Relaxed crystal structures

Hf2ZrO6 (P42/mnm), relaxed in PBE:
{"group": "P4_2/mnm", "cell": {"a": 4.887, "c": 9.74}, "sites": [["Zr", "2a", 0, 0, 0], ["Hf", "4e", 0, 0, 0.3333], ["O", "4f", 0.3062, 0.3062, 0], ["O", "8j", 0.305, 0.305, 0.3324]]}

Sc2UO6 (P42/mnm), relaxed in PBE:
{"group": "P4_2/mnm", "cell": {"a": 4.902, "c": 9.836}, "sites": [["U", "2a", 0, 0, 0], ["Sc", "4e", 0, 0, 0.3354], ["O", "4f", 0.305, 0.305, 0], ["O", "8j", 0.3096, 0.3096, 0.3359]]}

MgPa2O6 (P42/mnm), relaxed in PBE:
{"group": "P4_2/mnm", "cell": {"a": 5.032, "c": 10.273}, "sites": [["Mg", "2a", 0, 0, 0], ["Pa", "4e", 0, 0, 0.3314], ["O", "4f", 0.3123, 0.3123, 0], ["O", "8j", 0.3087, 0.3087, 0.3353]]}

ThHf2O6 (P42/mnm), relaxed in PBE:
{"group": "P4_2/mnm", "cell": {"a": 5.018, "c": 10.208}, "sites": [["Th", "2a", 0, 0, 0], ["Hf", "4e", 0, 0, 0.333], ["O", "4f", 0.3212, 0.3212, 0], ["O", "8j", 0.2989, 0.2989, 0.3186]]}

CeHf2O6 (P42/mnm), relaxed in PBE:
{"group": "P4_2/mnm", "cell": {"a": 4.968, "c": 10.104}, "sites": [["Ce", "2a", 0, 0, 0], ["Hf", "4e", 0, 0, 0.3328], ["O", "4f", 0.3172, 0.3172, 0], ["O", "8j", 0.3012, 0.3012, 0.3217]]}

Lu2UO6 (P42/mnm), relaxed in PBE:
{"group": "P4_2/mnm", "cell": {"a": 5.041, "c": 10.253}, "sites": [["U", "2a", 0, 0, 0], ["Lu", "4e", 0, 0, 0.3344], ["O", "4f", 0.2956, 0.2956, 0], ["O", "8j", 0.3129, 0.3129, 0.3419]]}
